Relaxed structures from a DFT study of an O vacancy near the interface of amorphous Hf0.5Zr0.5O2 on amorphous SiO2

They can include metastable forms and reference structures, such as a clean host or a free molecule. Learned potentials proposed many of the starting structures, and made any amorphous part.

A reaction's end (HHf20O149Si35Zr20, charge +1), relaxed in r2SCAN:
225
Lattice="11 0 0 0 11 0 0 0 24.4819" pbc="T T T"
O 7.066 3.743 0.079
Hf 8.018 7.384 0.091
Si 8.009 2.414 0.189
Zr 3.277 10.76 0.259
O 0.773 8.687 0.443
O 1.211 3.305 0.547
O 7.043 1.295 0.938
Hf 4.319 7.579 0.932
O 9.321 2.831 1.09
Zr 10.628 4.679 1.125
O 6.232 8.001 1.217
Hf 10.785 10.304 1.205
O 1.557 0.289 1.293
O 9.052 8.774 1.333
O 8.695 5.9 1.463
Zr 7.273 10.128 1.456
O 3.972 0.873 1.901
O 3.345 9.236 1.948
O 9.105 0.188 1.984
Zr 2.252 2.158 2.078
O 0.648 5.951 2.281
O 4.233 3.349 2.501
O 3.434 6.695 2.518
Hf 5.692 1.951 2.73
O 0.239 9.156 2.918
O 5.842 10.816 2.938
O 0.26 1.704 3.019
O 7.399 3.031 2.986
Hf 9.286 1.943 3.096
Hf 7.878 5.011 3.138
O 9.812 4.193 3.215
Hf 1.689 7.705 3.251
O 7.551 9.159 3.266
O 1.775 3.66 3.439
Zr 9.367 8.313 3.35
O 5.939 5.484 3.615
Zr 3.701 10.479 3.554
Zr 3.902 5.007 3.689
O 2.573 1.069 3.975
Zr 0.384 5.078 4.324
O 8.329 6.683 4.284
O 8.203 0.648 4.365
O 10.949 7.196 4.416
O 2.696 8.807 4.587
O 5.379 1.705 4.68
O 2.194 6.042 4.678
Zr 6.704 10.134 4.847
Hf 1.128 2.052 5.003
O 9.994 2.384 5.201
O 9.251 9.14 5.27
O 4.694 10.182 5.26
O 3.861 3.893 5.422
O 7.607 4.441 5.434
O 6.162 8.21 5.467
O 0.285 0.231 5.634
Zr 6.523 6.256 5.6
O 4.491 6.305 5.659
O 1.214 3.915 5.881
O 10.149 5.38 5.967
Zr 9.205 0.442 6.111
Zr 9.787 7.377 6.206
Hf 4.135 8.373 6.211
Hf 4.444 2.178 6.384
Zr 9.06 3.699 6.545
O 2.421 1.632 6.656
Hf 2.707 5.154 6.661
O 7.307 10.7 6.722
O 8.033 6.819 7.122
Zr 0.888 10.091 7.129
O 0.402 8.04 7.242
O 8.38 1.915 7.251
O 2.819 9.694 7.386
O 3.065 7.015 7.485
O 4.861 0.538 7.601
O 5.869 2.869 7.689
O 9.851 10.319 7.748
O 3.375 3.692 8.038
O 5.072 8.662 7.985
O 1.128 5.517 8.138
O 0.013 2.964 8.199
Zr 6.756 0.957 8.29
O 5.715 5.716 8.281
O 8.982 4.541 8.386
Zr 1.835 2.182 8.585
O 0.965 0.331 8.702
Hf 1.646 7.394 8.885
Hf 7.623 5.982 8.95
Hf 4.018 10.317 9.034
Hf 5.053 3.938 9.351
Zr 10.812 4.547 9.411
Hf 4.855 7.348 9.488
O 3.33 1.232 9.626
O 8.402 1.04 9.734
O 3.146 8.491 9.741
O 0.365 8.836 9.74
O 6.051 10.39 9.656
Zr 10.107 10.738 9.751
O 6.915 7.552 9.92
O 3.697 5.774 10.024
O 5.902 2.124 10.186
O 6.938 4.463 10.195
O 9.359 6.187 10.277
O 1.377 3.496 10.435
O 1.003 6.272 10.616
Hf 7.871 2.729 10.803
O 9.057 9.236 10.793
O 9.756 3.508 10.992
O 10.907 0.837 11.132
O 3.974 3.606 11.144
Zr 7.045 9.363 11.122
H 8.992 6.051 11.209
Zr 10.512 7.744 11.219
O 5.096 8.257 11.409
O 3.9 10.526 11.394
Hf 4.144 1.61 11.535
Hf 2.563 5.023 11.567
Hf 0.257 2.53 12.013
O 7.313 10.987 12.201
Si 4.21 9.259 12.349
O 2.33 1.798 12.47
O 7.702 2.484 12.696
O 0.446 7.984 12.865
O 5.324 1.497 13.09
O 1.005 4.295 13.065
O 3.455 5.899 13.083
O 7.375 8.219 13.083
Si 6.897 1.166 13.229
O 2.994 8.656 13.215
Si 8.607 7.095 13.392
O 5.322 9.693 13.481
O 0.278 1.818 13.879
Si 1.811 1.346 13.981
O 7.809 5.91 14.218
Si 6.246 8.6 14.248
O 1.924 10.775 14.162
O 9.65 4.122 14.342
Si 4.32 6.031 14.437
Si 0.105 7.622 14.418
Si 0.236 4.53 14.527
O 5.402 7.256 14.452
O 9.512 7.861 14.577
Si 2.381 9.308 14.583
O 7.374 0.821 14.718
O 5.032 4.586 14.653
O 0.444 6.104 14.776
O 2.765 2.103 15.016
Si 8.41 4.766 15.201
O 1.109 8.565 15.243
O 7.064 9.297 15.455
O 3.527 9.355 15.717
O 7.208 3.822 15.778
O 3.474 6.321 15.806
O 0.705 3.832 15.899
Si 7.647 10.778 15.897
Si 5.596 3.912 16.023
O 4.949 2.456 16.347
O 9.2 10.896 16.362
Si 3.405 1.996 16.498
O 9.138 5.405 16.496
O 0.317 1.412 16.97
O 3.14 0.525 17.078
O 6.806 0.225 17.191
Si 0.903 2.932 17.221
Si 3.399 9.954 17.217
O 5.07 4.841 17.263
Si 4.202 6.223 17.263
O 2.506 2.936 17.468
O 5.308 7.379 17.519
Si 10.007 0.643 17.563
O 4.746 9.824 18.024
Si 8.907 5.695 18.059
O 2.343 9.079 18.067
O 7.564 6.496 18.278
O 9.161 1.795 18.364
O 3.094 6.484 18.414
Si 6.188 10.352 18.378
O 0.167 3.474 18.564
O 10.143 6.573 18.592
Si 6.429 7.511 18.682
O 7.049 9.012 18.688
O 10.352 10.539 18.696
O 8.716 4.326 18.885
Si 2.576 7.865 19.128
Si 9.704 3.099 19.175
O 6.032 0.274 19.666
O 1.189 7.559 19.822
Si 10.644 7.221 19.972
O 5.87 7.112 20.155
Si 9.909 10.196 20.217
O 3.595 8.356 20.304
O 9.871 8.592 20.367
O 8.46 10.781 20.623
O 9.715 2.878 20.797
Si 7.059 0.542 20.855
O 7.241 2.131 20.935
O 10.441 6.152 21.182
Si 4.704 7.566 21.182
O 10.99 10.9 21.206
Si 8.402 2.888 21.753
O 3.949 6.297 21.844
O 7.854 4.359 22.122
O 6.343 0.038 22.206
O 5.386 8.551 22.304
O 1.056 7.5 22.641
Si 0.472 0.337 22.671
O 1.035 1.873 22.688
Si 10.668 6.596 22.723
O 5.225 4.224 22.773
O 2.619 4.119 22.888
Si 3.903 5.145 22.992
O 1.762 10.279 23.028
Si 6.102 9.753 23.118
O 8.574 2.087 23.174
Si 6.709 4.652 23.241
O 9.441 7.47 23.248
Si 1.985 2.818 23.62
O 6.766 6.196 23.62
Si 1.622 8.66 23.578
O 10.44 0.026 23.847
O 10.798 5.362 23.778
O 7.48 9.345 23.877
O 3.196 8.589 23.977
O 3.095 1.816 24.263
O 3.955 5.899 24.421
O 5.246 10.255 24.429

A reaction's end (HHf20O149Si35Zr20, charge +1), relaxed in r2SCAN:
225
Lattice="11 0 0 0 11 0 0 0 24.4819" pbc="T T T"
O 7.058 3.73 0.085
Hf 8.008 7.377 0.11
Si 8.011 2.409 0.197
Zr 3.273 10.753 0.266
O 0.767 8.671 0.459
O 1.196 3.312 0.56
O 7.045 1.284 0.932
Hf 4.308 7.576 0.938
O 9.316 2.831 1.105
Zr 10.613 4.681 1.154
O 6.22 8.007 1.221
Hf 10.78 10.281 1.235
O 1.551 0.269 1.314
O 9.046 8.755 1.355
O 8.681 5.896 1.49
Zr 7.276 10.121 1.468
O 3.968 0.868 1.905
O 3.365 9.242 1.943
O 9.098 0.18 1.991
Zr 2.238 2.149 2.083
O 0.613 5.956 2.328
O 4.216 3.34 2.494
O 3.411 6.692 2.52
Hf 5.683 1.94 2.724
O 0.217 9.112 2.947
O 5.847 10.805 2.938
O 0.249 1.686 3.029
O 7.392 3.009 2.991
Hf 9.278 1.933 3.112
O 9.802 4.181 3.242
Hf 7.857 4.992 3.167
Hf 1.669 7.67 3.287
O 7.553 9.133 3.28
O 1.748 3.653 3.442
Zr 9.347 8.26 3.381
O 5.92 5.463 3.627
Zr 3.702 10.474 3.553
Zr 3.888 4.995 3.678
O 2.568 1.063 3.979
O 8.326 6.644 4.315
O 8.203 0.619 4.369
Zr 0.352 5.054 4.383
O 10.932 7.167 4.497
O 2.697 8.8 4.592
O 5.364 1.696 4.669
O 2.173 6.031 4.685
Zr 6.705 10.101 4.859
Hf 1.123 2.046 5.007
O 9.986 2.378 5.218
O 9.238 9.099 5.309
O 4.701 10.167 5.253
O 3.869 3.89 5.407
O 7.598 4.405 5.427
O 6.157 8.171 5.474
O 0.286 0.21 5.621
Zr 6.5 6.209 5.651
O 4.457 6.301 5.651
O 1.239 3.908 5.885
Zr 9.21 0.387 6.102
O 10.149 5.343 6.095
Hf 4.138 8.368 6.201
Zr 9.795 7.361 6.285
Hf 4.445 2.181 6.376
Zr 9.015 3.654 6.585
O 2.417 1.617 6.657
Hf 2.737 5.168 6.657
O 7.311 10.648 6.732
O 8.017 6.741 7.109
Zr 0.917 10.11 7.129
O 8.372 1.845 7.218
O 0.437 8.064 7.283
O 2.841 9.706 7.368
O 3.115 7.024 7.528
O 4.872 0.543 7.579
O 5.893 2.879 7.653
O 9.884 10.309 7.77
O 3.396 3.683 8.014
O 5.091 8.697 7.972
O 0.015 2.977 8.133
O 1.208 5.507 8.127
O 5.741 5.726 8.207
Zr 6.762 0.962 8.279
O 8.79 4.236 8.541
Zr 1.843 2.204 8.578
O 0.992 0.34 8.717
Hf 1.657 7.39 8.902
Hf 7.686 5.97 8.977
Hf 4.014 10.33 9.01
Hf 5.076 3.966 9.314
Zr 10.801 4.572 9.327
Hf 4.866 7.343 9.427
O 9.648 6.432 9.538
O 3.362 1.259 9.599
O 8.431 1.08 9.717
O 3.154 8.503 9.734
O 6.039 10.423 9.653
O 0.406 8.863 9.848
Zr 10.137 10.752 9.763
O 6.91 7.536 9.911
O 3.708 5.783 10.002
O 5.954 2.172 10.135
O 6.859 4.575 10.271
O 1.379 3.516 10.398
O 1.034 6.254 10.626
Hf 7.952 2.857 10.664
O 9.033 9.223 10.71
O 9.812 3.67 11.012
Zr 10.332 7.606 10.992
O 10.899 0.907 11.126
O 3.995 3.621 11.106
Zr 7.033 9.356 11.067
O 5.081 8.274 11.382
O 3.883 10.559 11.382
Hf 4.2 1.642 11.493
Hf 2.576 5.02 11.529
Hf 0.262 2.595 11.998
O 7.324 10.902 12.223
Si 4.2 9.281 12.305
O 2.377 1.864 12.444
O 7.836 2.426 12.538
H 1.504 8.03 12.648
O 0.543 7.818 12.765
O 5.418 1.542 13.022
O 7.334 8.22 13.024
O 1.028 4.332 13.09
O 3.435 5.95 13.058
Si 6.986 1.178 13.151
O 2.921 8.696 13.157
Si 8.599 7.126 13.26
O 5.244 9.686 13.5
O 0.322 1.855 13.863
Si 1.865 1.426 13.952
O 7.856 5.939 14.132
Si 6.236 8.611 14.209
O 2.028 10.856 14.164
O 9.667 4.135 14.357
Si 4.309 6.047 14.41
O 5.409 7.258 14.442
Si 0.11 7.608 14.387
O 9.544 7.93 14.406
Si 0.251 4.534 14.546
O 5.008 4.597 14.622
Si 2.41 9.379 14.583
O 7.445 0.875 14.665
O 0.432 6.121 14.827
O 2.796 2.192 15.002
O 1.088 8.633 15.126
Si 8.416 4.82 15.165
O 7.085 9.329 15.381
O 7.207 3.88 15.73
O 3.525 9.321 15.731
O 3.466 6.348 15.782
Si 7.655 10.812 15.842
O 0.712 3.847 15.924
Si 5.598 3.946 15.994
O 4.968 2.489 16.348
O 9.192 10.898 16.37
Si 3.424 2.027 16.483
O 9.101 5.499 16.463
O 3.158 0.532 17.003
O 0.318 1.412 16.971
O 6.762 0.238 17.11
Si 0.909 2.927 17.235
O 5.075 4.881 17.23
Si 4.207 6.263 17.235
Si 3.401 9.968 17.222
O 2.514 2.925 17.482
O 5.319 7.414 17.487
Si 10.007 0.643 17.567
Si 8.894 5.717 18.044
O 4.734 9.85 18.05
O 2.332 9.11 18.072
O 7.559 6.515 18.314
Si 6.194 10.385 18.338
O 9.158 1.79 18.368
O 3.104 6.525 18.392
O 0.171 3.466 18.576
O 10.139 6.568 18.596
O 7.056 9.045 18.645
Si 6.424 7.547 18.669
O 10.364 10.542 18.701
O 8.71 4.32 18.821
Si 2.567 7.886 19.129
Si 9.695 3.105 19.167
O 6.071 0.326 19.614
O 1.18 7.556 19.808
Si 10.637 7.216 19.978
O 5.847 7.161 20.135
Si 9.913 10.197 20.221
O 3.569 8.371 20.321
O 9.866 8.591 20.365
O 8.465 10.788 20.614
Si 7.064 0.548 20.841
O 9.698 2.909 20.789
O 7.237 2.135 20.957
O 10.436 6.151 21.192
Si 4.687 7.575 21.186
O 10.983 10.896 21.224
Si 8.398 2.9 21.764
O 3.947 6.288 21.831
O 7.841 4.368 22.134
O 6.331 0.008 22.166
O 5.375 8.536 22.32
O 1.038 7.506 22.646
Si 0.457 0.331 22.696
O 1.013 1.87 22.707
Si 10.653 6.596 22.737
O 5.213 4.221 22.783
O 2.606 4.114 22.89
Si 3.889 5.143 22.991
O 1.751 10.276 23.045
Si 6.098 9.748 23.116
O 8.589 2.098 23.181
O 9.418 7.465 23.25
Si 6.695 4.648 23.256
Si 1.967 2.82 23.634
O 6.749 6.189 23.647
Si 1.611 8.656 23.591
O 10.785 5.371 23.804
O 10.431 0.008 23.873
O 7.473 9.343 23.884
O 3.186 8.585 23.981
O 3.073 1.816 24.281
O 3.933 5.902 24.416
O 5.237 10.27 24.411

A reaction's end (HHf20O149Si35Zr20, charge +1), relaxed in r2SCAN:
225
Lattice="11 0 0 0 11 0 0 0 24.4819" pbc="T T T"
O 7.064 3.74 0.084
Hf 8.027 7.376 0.116
Si 8.004 2.41 0.201
Zr 3.287 10.77 0.252
O 0.769 8.705 0.46
O 1.212 3.305 0.556
O 7.033 1.296 0.947
Hf 4.321 7.6 0.925
O 9.318 2.831 1.096
Zr 10.633 4.675 1.16
O 6.238 7.995 1.216
O 1.579 0.284 1.296
O 9.061 8.771 1.349
Hf 10.792 10.318 1.25
O 8.702 5.918 1.518
Zr 7.28 10.123 1.464
O 3.987 0.882 1.896
O 3.367 9.251 1.944
O 9.086 0.188 1.986
Zr 2.251 2.15 2.081
O 0.649 5.952 2.313
O 4.23 3.362 2.505
O 3.44 6.705 2.509
Hf 5.695 1.955 2.725
O 0.235 9.136 2.944
O 5.857 10.811 2.945
O 0.246 1.642 3.01
O 7.403 3.031 2.999
Hf 9.284 1.939 3.107
O 9.826 4.18 3.239
Hf 7.89 5.008 3.2
Hf 1.691 7.689 3.272
O 7.554 9.127 3.27
O 1.714 3.621 3.441
Zr 9.362 8.273 3.363
Zr 3.726 10.481 3.549
Zr 3.948 5.034 3.68
O 5.96 5.485 3.652
O 2.579 1.06 3.971
O 8.36 6.665 4.346
O 8.209 0.632 4.363
Zr 0.383 5.061 4.37
O 10.958 7.18 4.461
O 2.732 8.798 4.585
O 5.372 1.706 4.669
O 2.203 6.036 4.67
Zr 6.727 10.103 4.857
Hf 1.137 2.048 4.997
O 10.008 2.381 5.212
O 9.247 9.129 5.284
O 4.723 10.176 5.259
O 3.882 3.898 5.393
O 7.645 4.426 5.454
O 6.185 8.175 5.493
O 0.303 0.213 5.632
O 4.486 6.308 5.637
Zr 6.536 6.214 5.705
O 1.259 3.912 5.881
Zr 9.223 0.401 6.092
O 10.183 5.367 6.077
Zr 9.82 7.384 6.247
Hf 4.169 8.38 6.196
Hf 4.46 2.198 6.373
Zr 9.083 3.672 6.606
Hf 2.76 5.177 6.636
O 2.432 1.636 6.654
O 7.32 10.68 6.726
O 8.072 6.787 7.134
O 8.406 1.866 7.226
O 0.465 8.076 7.235
Zr 0.909 10.134 7.163
O 2.832 9.696 7.405
O 3.186 7.02 7.524
O 4.889 0.563 7.584
O 5.911 2.903 7.642
O 9.869 10.312 7.766
O 3.421 3.714 8.007
O 5.123 8.733 7.968
O 0.025 3.048 8.135
O 1.228 5.545 8.099
O 5.805 5.762 8.18
Zr 6.777 1 8.267
O 8.828 4.29 8.541
Zr 1.849 2.255 8.561
O 0.944 0.424 8.703
Hf 1.717 7.427 8.841
Hf 7.751 6.013 8.996
Hf 4.04 10.343 9.015
Hf 5.101 4.005 9.315
Zr 10.832 4.644 9.354
Hf 4.922 7.367 9.421
O 3.352 1.274 9.58
O 8.435 1.125 9.725
O 9.659 6.448 9.673
O 3.212 8.502 9.736
O 0.475 8.934 9.741
O 6.087 10.451 9.662
Zr 10.111 10.829 9.752
O 6.958 7.574 9.934
O 3.804 5.789 10.01
O 5.963 2.207 10.127
O 6.883 4.617 10.279
O 1.395 3.573 10.401
O 1.125 6.321 10.573
Hf 7.953 2.895 10.685
O 9.075 9.27 10.762
O 9.815 3.696 11.018
Zr 10.5 7.766 10.984
O 10.904 0.935 11.127
O 3.994 3.638 11.094
Zr 7.041 9.392 11.078
O 3.898 10.57 11.335
O 5.125 8.3 11.38
Hf 4.182 1.662 11.475
Hf 2.608 5.077 11.528
Hf 0.279 2.631 11.988
H 8.993 6.604 12.344
Si 4.171 9.283 12.27
O 7.36 10.902 12.277
O 2.37 1.878 12.432
O 7.818 2.448 12.554
O 0.258 7.777 12.769
O 5.407 1.544 12.996
O 1.01 4.357 13.088
O 3.483 5.897 13.1
O 7.306 8.191 13.127
O 2.914 8.679 13.089
Si 6.973 1.194 13.165
O 5.221 9.727 13.464
Si 8.404 7.091 13.627
O 0.307 1.878 13.846
Si 1.841 1.41 13.929
O 1.971 10.836 14.086
Si 6.142 8.67 14.254
O 9.636 4.157 14.357
O 7.709 5.86 14.374
Si 0.074 7.575 14.353
Si 4.32 6.023 14.469
O 5.352 7.3 14.494
Si 2.343 9.341 14.473
Si 0.24 4.537 14.55
O 9.475 7.818 14.584
O 7.391 0.922 14.699
O 5.077 4.6 14.695
O 0.427 6.109 14.862
O 2.775 2.154 14.992
O 1.028 8.633 15.077
Si 8.409 4.699 15.295
O 7.008 9.389 15.413
O 3.458 9.305 15.64
O 3.465 6.275 15.839
O 0.688 3.819 15.917
O 7.212 3.752 15.855
Si 7.63 10.859 15.87
Si 5.592 3.883 16.065
O 9.184 10.911 16.348
O 4.929 2.431 16.363
Si 3.379 1.981 16.481
O 9.159 5.348 16.561
O 3.08 0.489 16.991
O 0.295 1.405 16.978
Si 3.374 9.923 17.138
O 6.816 0.282 17.19
Si 0.885 2.917 17.238
O 5.066 4.807 17.308
Si 4.191 6.186 17.297
O 2.49 2.901 17.478
O 5.291 7.35 17.543
Si 9.981 0.644 17.567
O 4.761 9.836 17.878
O 2.362 9.043 18.034
Si 8.918 5.69 18.116
O 7.582 6.518 18.267
Si 6.172 10.366 18.335
O 9.136 1.805 18.359
O 3.08 6.452 18.444
O 0.151 3.462 18.582
O 10.16 6.567 18.626
O 7.027 9.024 18.648
Si 6.431 7.514 18.683
O 10.323 10.543 18.704
O 8.707 4.333 18.954
Si 2.587 7.858 19.13
Si 9.689 3.087 19.199
O 5.98 0.248 19.651
O 1.199 7.595 19.842
Si 10.659 7.229 20.002
O 5.901 7.119 20.166
Si 9.88 10.197 20.227
O 3.631 8.361 20.279
O 9.865 8.592 20.38
O 8.413 10.757 20.599
Si 7.014 0.519 20.839
O 9.696 2.834 20.813
O 7.213 2.106 20.93
O 10.462 6.154 21.207
Si 4.717 7.561 21.182
O 10.937 10.915 21.232
Si 8.374 2.856 21.76
O 3.946 6.29 21.821
O 7.838 4.333 22.118
O 6.31 0.013 22.194
O 5.386 8.527 22.324
Si 0.449 0.346 22.693
O 1.02 1.881 22.696
O 1.059 7.503 22.667
O 5.218 4.231 22.782
Si 10.673 6.597 22.753
O 2.611 4.127 22.89
Si 3.895 5.153 22.988
O 1.743 10.288 23.025
Si 6.106 9.736 23.127
O 8.549 2.062 23.181
Si 6.707 4.646 23.247
O 9.442 7.472 23.261
Si 1.979 2.824 23.623
O 6.787 6.189 23.625
Si 1.61 8.677 23.593
O 10.794 5.366 23.811
O 10.439 0.04 23.888
O 7.489 9.34 23.88
O 3.188 8.614 23.976
O 3.095 1.82 24.252
O 3.948 5.925 24.406
O 5.255 10.24 24.439

A reaction's end (HHf20O149Si35Zr20, charge +1), relaxed in r2SCAN:
225
Lattice="11 0 0 0 11 0 0 0 24.4819" pbc="T T T"
O 7.062 3.703 0.082
Hf 8.019 7.357 0.089
Si 8.025 2.386 0.185
Zr 3.265 10.73 0.265
O 0.777 8.643 0.435
O 1.2 3.282 0.548
O 7.062 1.254 0.924
Hf 4.325 7.564 0.928
O 9.333 2.805 1.089
Zr 10.623 4.67 1.119
O 6.241 7.993 1.229
Hf 10.785 10.252 1.189
O 1.537 0.263 1.308
O 9.057 8.736 1.344
O 8.697 5.847 1.427
Zr 7.286 10.1 1.462
O 3.959 0.84 1.902
O 3.348 9.213 1.943
O 9.137 0.168 1.997
Zr 2.252 2.142 2.08
O 0.624 5.948 2.296
O 4.243 3.305 2.44
O 3.43 6.674 2.505
Hf 5.702 1.914 2.687
O 0.248 9.117 2.925
O 5.847 10.792 2.92
O 7.413 2.985 2.96
O 0.292 1.733 3.071
Hf 9.307 1.924 3.109
Hf 7.864 4.965 3.106
O 9.814 4.169 3.22
Hf 1.702 7.668 3.261
O 7.584 9.168 3.286
O 1.852 3.712 3.391
Zr 9.383 8.297 3.372
Zr 3.846 4.935 3.625
O 5.917 5.46 3.554
Zr 3.692 10.46 3.558
O 2.587 1.071 3.993
O 8.336 6.655 4.237
Zr 0.382 5.045 4.338
O 8.235 0.629 4.381
O 10.948 7.157 4.467
O 5.412 1.696 4.647
O 2.716 8.789 4.579
O 2.199 6.031 4.661
Zr 6.704 10.149 4.846
Hf 1.138 2.012 5.056
O 10.005 2.362 5.234
O 9.282 9.104 5.312
O 4.695 10.204 5.258
O 3.92 3.917 5.4
O 7.583 4.41 5.362
O 6.154 8.222 5.422
Zr 6.495 6.261 5.493
O 0.34 0.194 5.735
O 4.495 6.323 5.724
O 1.27 3.908 5.849
O 10.148 5.305 6.023
Zr 9.247 0.388 6.124
Zr 9.759 7.305 6.218
Hf 4.137 8.396 6.226
Hf 4.488 2.191 6.345
Zr 8.975 3.667 6.545
O 2.481 1.68 6.67
Hf 2.743 5.192 6.653
O 7.335 10.65 6.728
O 7.934 6.698 7.056
O 8.406 1.85 7.243
Zr 0.889 10.002 7.232
O 2.855 9.784 7.334
O 2.975 7.095 7.447
O 0.292 7.975 7.357
O 4.915 0.569 7.577
O 5.948 2.874 7.643
O 9.858 10.34 7.833
O 3.427 3.733 8.029
O 5.081 8.664 8
O 0.029 2.954 8.143
O 1.213 5.472 8.147
Zr 6.81 0.926 8.287
O 5.603 5.737 8.432
O 8.846 4.374 8.463
Zr 1.859 2.212 8.587
O 1.036 0.323 8.758
H 9.948 7.41 8.854
Hf 7.585 5.979 8.956
Hf 1.731 7.307 9.049
Hf 4.031 10.393 9.015
Hf 5.119 3.861 9.288
Zr 10.796 4.56 9.303
O 9.617 6.657 9.38
Hf 4.838 7.419 9.539
O 3.409 1.331 9.613
O 6.07 10.4 9.644
O 3.15 8.645 9.708
O 8.447 1.067 9.75
O 0.416 8.807 9.812
Zr 10.156 10.764 9.817
O 6.917 7.548 9.955
O 3.335 6.111 10.06
O 5.967 2.14 10.17
O 6.927 4.508 10.238
O 1.366 3.513 10.411
O 0.821 6.158 10.678
Hf 7.945 2.8 10.752
O 9.079 9.267 10.81
O 3.994 3.737 11.05
O 9.776 3.687 10.99
Zr 7.07 9.38 11.118
O 10.893 0.946 11.163
Zr 10.452 7.681 11.23
O 5.083 8.345 11.426
O 3.928 10.643 11.422
Hf 4.163 1.715 11.543
Hf 2.507 5.063 11.592
Hf 0.236 2.647 12.022
O 7.283 10.971 12.228
Si 4.201 9.355 12.364
O 2.353 1.928 12.472
O 7.828 2.458 12.637
O 0.442 7.849 12.85
O 5.39 1.624 13.059
O 1.009 4.372 13.112
O 3.45 5.934 13.089
O 7.331 8.249 13.071
Si 6.945 1.208 13.21
O 2.949 8.73 13.166
Si 8.569 7.113 13.325
O 5.275 9.748 13.541
O 0.289 1.896 13.876
Si 1.821 1.43 13.968
O 7.785 5.904 14.133
O 1.94 10.856 14.118
Si 6.225 8.642 14.254
O 9.661 4.165 14.36
Si 4.315 6.061 14.444
Si 0.07 7.622 14.419
O 5.392 7.291 14.466
O 9.473 7.857 14.533
Si 2.333 9.37 14.54
Si 0.24 4.575 14.582
O 7.385 0.869 14.714
O 5.024 4.611 14.651
O 0.442 6.141 14.891
O 2.776 2.157 15.022
Si 8.389 4.81 15.169
O 1.03 8.664 15.176
O 7.07 9.337 15.445
O 7.207 3.842 15.746
O 3.46 9.361 15.693
O 3.48 6.339 15.823
O 0.696 3.844 15.939
Si 7.663 10.813 15.885
Si 5.598 3.927 16.011
O 4.966 2.465 16.339
O 9.222 10.914 16.336
Si 3.421 2.015 16.499
O 9.065 5.499 16.465
O 0.345 1.408 16.979
O 3.151 0.539 17.061
O 6.845 0.249 17.199
Si 0.922 2.928 17.245
Si 3.392 9.964 17.192
O 5.076 4.841 17.263
Si 4.223 6.234 17.271
O 2.527 2.944 17.483
O 5.357 7.363 17.519
Si 10.027 0.637 17.553
O 4.774 9.815 17.936
Si 8.918 5.706 18.049
O 2.357 9.105 18.084
O 9.18 1.781 18.361
O 3.125 6.513 18.428
O 7.61 6.516 18.393
Si 6.193 10.359 18.356
O 0.195 3.451 18.599
O 10.191 6.541 18.567
Si 6.444 7.52 18.71
O 7.049 9.025 18.697
O 10.356 10.52 18.68
O 8.735 4.307 18.823
Si 2.586 7.886 19.139
Si 9.714 3.09 19.169
O 6.005 0.264 19.656
O 1.195 7.571 19.821
Si 10.653 7.206 19.953
O 5.854 7.122 20.169
Si 9.899 10.175 20.196
O 3.591 8.374 20.331
O 9.857 8.569 20.338
O 8.449 10.768 20.593
Si 7.045 0.521 20.839
O 9.698 2.882 20.791
O 7.229 2.109 20.935
O 10.444 6.138 21.165
Si 4.69 7.56 21.201
O 10.975 10.873 21.2
Si 8.39 2.872 21.748
O 3.936 6.28 21.846
O 7.836 4.34 22.127
O 6.343 0.005 22.193
O 5.383 8.521 22.335
O 1.053 7.481 22.626
Si 0.46 0.308 22.665
O 1.023 1.845 22.688
Si 10.666 6.574 22.709
O 5.212 4.204 22.783
O 2.61 4.093 22.89
Si 3.889 5.126 22.995
O 1.752 10.253 23.026
Si 6.102 9.736 23.125
O 8.583 2.07 23.166
O 9.434 7.441 23.237
Si 6.697 4.624 23.253
Si 1.972 2.792 23.622
O 6.752 6.166 23.645
Si 1.623 8.632 23.567
O 10.806 5.343 23.768
O 10.429 10.988 23.84
O 7.482 9.328 23.884
O 3.195 8.568 23.972
O 3.078 1.787 24.268
O 3.942 5.883 24.422
O 5.238 10.243 24.427
